Relaxed surfaces of Co3Si3La4 (Amm2)

Miller indices refer to the conventional cell with roughly a = 4.1 Å, b = 4.1 Å, c = 25.4 Å. A slab's termination, or an adsorbate's site, needn't be the most stable one. Unless it was free, the lattice is the bulk crystal's, which may come from another functional.

A (001) slab (3 Co, 4 La and 3 Si atoms), relaxed in r2SCAN with the first 3 atoms held:
10
Lattice="4.1145 0 0 0 4.1077 0 0 0 26.101" pbc="T T F"
La 0 2.054 11.042
La 2.057 0 13.862
Si 0 2.054 14.967
La 0 0 7.826
Si 2.057 2.054 8.747
Co 2.057 0 10.072
Co 0 0 16.083
Co 2.057 2.054 16.082
Si 2.057 0 17.183
La 0 2.054 18.262

A (111) slab (12 Co, 16 La and 12 Si atoms, net moment 3.6 μB), relaxed in r2SCAN with the first 16 atoms held:
40
Lattice="5.814 0 0 -1.4559 13.267 0 0 0 26.4078" pbc="T T F"
La 2.912 10.611 11.121
Si 0.005 11.709 11.242
Si 4.368 0.653 11.485
La 1.461 1.737 11.605
La 4.368 4.446 11.903
Si 1.461 5.343 12.002
Co 1.461 12.657 12.808
Co 4.368 12.661 12.809
Co 0.01 6.563 13.599
La 2.917 7.49 13.701
La 0.01 10.293 14.01
Si 2.917 11.391 14.131
Si 1.466 0.334 14.375
La 4.373 1.418 14.494
La 1.466 4.128 14.793
Si 4.373 5.024 14.892
La 0.038 11.333 8.01
La 3.069 8.215 8.154
Co 0.213 7.132 8.331
La 4.366 1.777 8.425
Si 2.944 11.856 8.44
Si 1.465 1.134 8.703
La 1.449 4.816 8.924
Si 4.351 5.632 9.023
Co 1.464 12.98 9.874
Co 4.375 12.996 9.88
Co 2.855 6.916 10.612
La -0.017 7.875 10.847
Co 1.47 12.355 15.628
Co 4.355 12.364 15.63
Co 2.941 5.924 16.5
La -0.052 7.188 16.535
Si -0.002 11.069 16.907
Si 4.361 0.118 17.169
La 2.901 10.167 17.214
La 1.452 0.966 17.583
La 4.32 3.931 17.795
Si 1.401 4.806 17.814
Co 1.445 12.095 18.321
Co 4.373 12.1 18.321

A (100) slab (9 Co, 12 La and 9 Si atoms, net moment 0.6 μB), relaxed in r2SCAN with the first 10 atoms held:
30
Lattice="4.1145 0 0 2.0573 13.1872 0 0 0 25.9092" pbc="T T F"
Co 2.057 0.027 11.928
La 4.115 2.228 11.928
Si 4.115 5.856 11.928
La 2.057 8.176 11.928
Si 2.057 12.101 11.928
Co 4.115 0.031 13.981
Si 2.057 1.137 13.981
La 2.057 4.954 13.981
Co 4.115 7.243 13.981
La 4.115 10.996 13.981
La 4.115 1.713 7.602
Si 4.115 5.872 7.859
La 2.057 8.117 7.925
Si 2.057 11.95 7.872
Co 4.115 12.993 8.116
La 2.057 4.803 9.816
Co 4.115 7.114 9.769
Co 4.115 0.035 9.89
Si 2.057 1.182 9.902
La 4.115 10.936 9.898
La 2.057 8.429 15.937
Si 2.057 12.041 15.969
Co 4.115 13.169 16.025
Si 4.115 5.907 16.051
La 4.115 2.278 16.164
Co 4.115 7.59 17.606
Co 4.115 0.09 17.822
Si 2.057 1.028 18.127
La 4.115 11.235 18.213
La 2.057 5.906 18.328

A (001) slab (3 Co, 4 La and 3 Si atoms, net moment 0.1 μB), relaxed in r2SCAN with the first 3 atoms held:
10
Lattice="4.1145 0 0 0 4.1077 0 0 0 26.007" pbc="T T F"
Si 0 0 11.148
La 2.057 2.054 12.239
La 0 0 14.965
La 0 0 7.854
Si 2.057 2.054 8.925
Co 2.057 0 10.031
Co 0 2.054 10.03
Si 2.057 2.054 15.881
Co 2.057 0 17.196
La 0 2.054 18.173

A (013) slab (9 Co, 12 La and 9 Si atoms, net moment 0.4 μB), relaxed in r2SCAN with the first 12 atoms held:
30
Lattice="4.1077 0 0 0 14.56 0 0 0 26.683" pbc="T T F"
Si 0 1.586 11.41
Si 2.054 11 11.547
Co 0 9.744 12.135
Si 2.054 4.472 12.331
Co 0 3.46 12.804
La 0 12.689 13.028
La 2.054 1.471 13.735
La 0 6.345 13.726
La 2.054 9.771 14.393
Co 2.054 4.335 14.666
Si 0 3.33 15.136
Si 2.054 12.745 15.273
Si 2.054 2.715 8.619
Si 2.054 7.555 8.643
Co 0 1.987 9.247
La 0 10.147 9.324
Co 0 7.66 9.403
La 0 4.825 9.691
La 2.054 14.528 9.707
Co 2.054 2.598 10.938
La 2.054 7.798 11.527
Si 2.054 6.272 15.944
Co 0 11.646 15.965
Co 0 5.262 16.439
La 0 14.305 16.834
La 2.054 3.271 17.543
La 0 7.877 17.722
La 2.054 11.311 17.791
Co 2.054 5.839 18.134
Si 0 5.133 18.81

A (117) slab (15 Co, 20 La and 15 Si atoms, net moment 2.4 μB), relaxed in r2SCAN with the first 14 atoms held:
50
Lattice="5.814 0 0 1.4365 16.6559 0 0 0 25.7895" pbc="T T F"
La 5.829 1.146 10.969
Si 2.917 6.029 11.065
Si 5.824 7.79 12.423
La 2.912 12.587 12.453
La 2.922 3.379 12.692
Co 1.456 15.288 12.701
Co 1.466 6.026 12.898
Co 4.373 6.023 12.896
Si 5.819 13.301 13.004
La 2.917 8.653 13.089
La 4.363 16.026 13.27
Si 5.829 4.253 13.366
Si 2.922 6.014 14.725
La 5.824 10.811 14.755
La 2.829 16.507 7.78
La 2.911 7.402 8.09
Si 5.8 11.484 8.109
La 2.891 12.144 8.307
Si 4.323 0.376 8.371
Co 0.252 1.967 8.46
Co 1.305 9.698 8.594
Co 4.503 9.689 8.601
La 3.058 2.976 8.853
Si 5.815 7.868 8.925
La 5.758 14.364 9.942
Si 2.906 9.671 10.24
Co 2.827 0.524 10.327
La 5.845 5.153 10.362
Si 2.865 15.075 10.561
Co 1.49 7.817 10.651
Co 4.332 7.823 10.655
La 5.816 10.499 11.031
La 5.846 1.505 14.729
Co 1.515 4.207 15.135
Co 4.348 4.213 15.139
Co 4.449 13.53 15.183
Si 2.945 11.494 15.288
Si 2.943 2.346 15.526
La 5.816 6.866 15.483
La 1.452 14.17 15.694
Si 5.844 4.104 16.85
Co 1.345 2.283 17.163
Co 4.547 2.274 17.164
Co 1.66 10.995 17.174
La 2.823 9.022 17.283
La 4.396 16.454 17.396
Si 0.051 0.49 17.644
La 2.935 4.569 17.693
Si 5.699 9.629 17.683
La 4.308 12.197 17.838

A (015) slab (12 Co, 16 La and 12 Si atoms, net moment 1.9 μB), relaxed in r2SCAN with the first 19 atoms held:
40
Lattice="4.1077 0 0 0 16.7245 0 0 0 30.5815" pbc="T T F"
La 0 16.614 12.132
Co 2.054 6.305 12.346
Si 0 5.43 13.029
Si 2.054 8.448 13.283
Co 0 7.568 13.97
La 2.054 14.074 14.113
La 0 10.585 14.226
Si 2.054 0.444 14.309
Co 0 16.074 15.162
La 2.054 5.835 15.321
La 0 2.421 15.376
Co 2.054 8.836 15.59
Si 0 7.96 16.273
Si 2.054 10.979 16.527
Co 0 10.098 17.215
La 2.054 16.604 17.358
La 0 13.115 17.47
Si 2.054 2.975 17.553
Co 0 1.881 18.406
Si 2.054 10.507 8.957
La 0 13.173 9.101
Co 0 10.751 9.607
Si 2.054 5.943 10.045
La 0 8.194 10.603
Co 0 5.395 10.822
Si 2.054 14.465 11.036
La 2.054 3.481 11.663
La 2.054 11.466 11.724
Co 0 13.788 11.949
La 2.054 8.364 18.584
La 0 4.744 18.757
Co 2.054 11.314 18.818
Si 0 10.465 19.502
Si 2.054 13.466 19.675
La 2.054 2.021 20.283
Co 0 12.593 20.387
La 0 15.39 21.072
La 2.054 10.867 21.835
Co 2.054 13.497 21.916
Si 0 12.933 22.727

A (011) slab (9 Co, 12 La and 9 Si atoms, net moment 0.8 μB), relaxed in r2SCAN with the first 10 atoms held:
30
Lattice="4.1077 0 0 0 13.3467 0 0 0 27.2576" pbc="T T F"
La 0 3.116 11.885
Co 2.054 0.924 12.227
Si 0 13.174 12.398
La 0 9.403 12.987
La 2.054 6.22 13.483
Si 2.054 2.342 14.088
Co 0 1.238 14.261
La 2.054 12.414 14.599
Si 2.054 8.829 15.158
Co 0 7.458 15.372
La 0 1.706 7.684
Si 0 12.236 8.492
Co 2.054 13.334 8.524
La 0 8.795 8.796
La 2.054 5.522 9.672
Si 2.054 1.691 10.047
Co 0 0.559 10.202
La 2.054 11.649 10.647
Si 2.054 8.228 10.922
Co 0 6.969 11.031
La 0 3.838 15.935
Co 2.054 1.562 16.275
Si 0 0.45 16.442
La 0 10.318 16.984
La 2.054 7.023 17.66
Co 0 2.058 18.007
Si 2.054 3.084 18.106
La 2.054 0.18 18.795
Co 0 8.873 19.061
Si 2.054 9.782 19.168
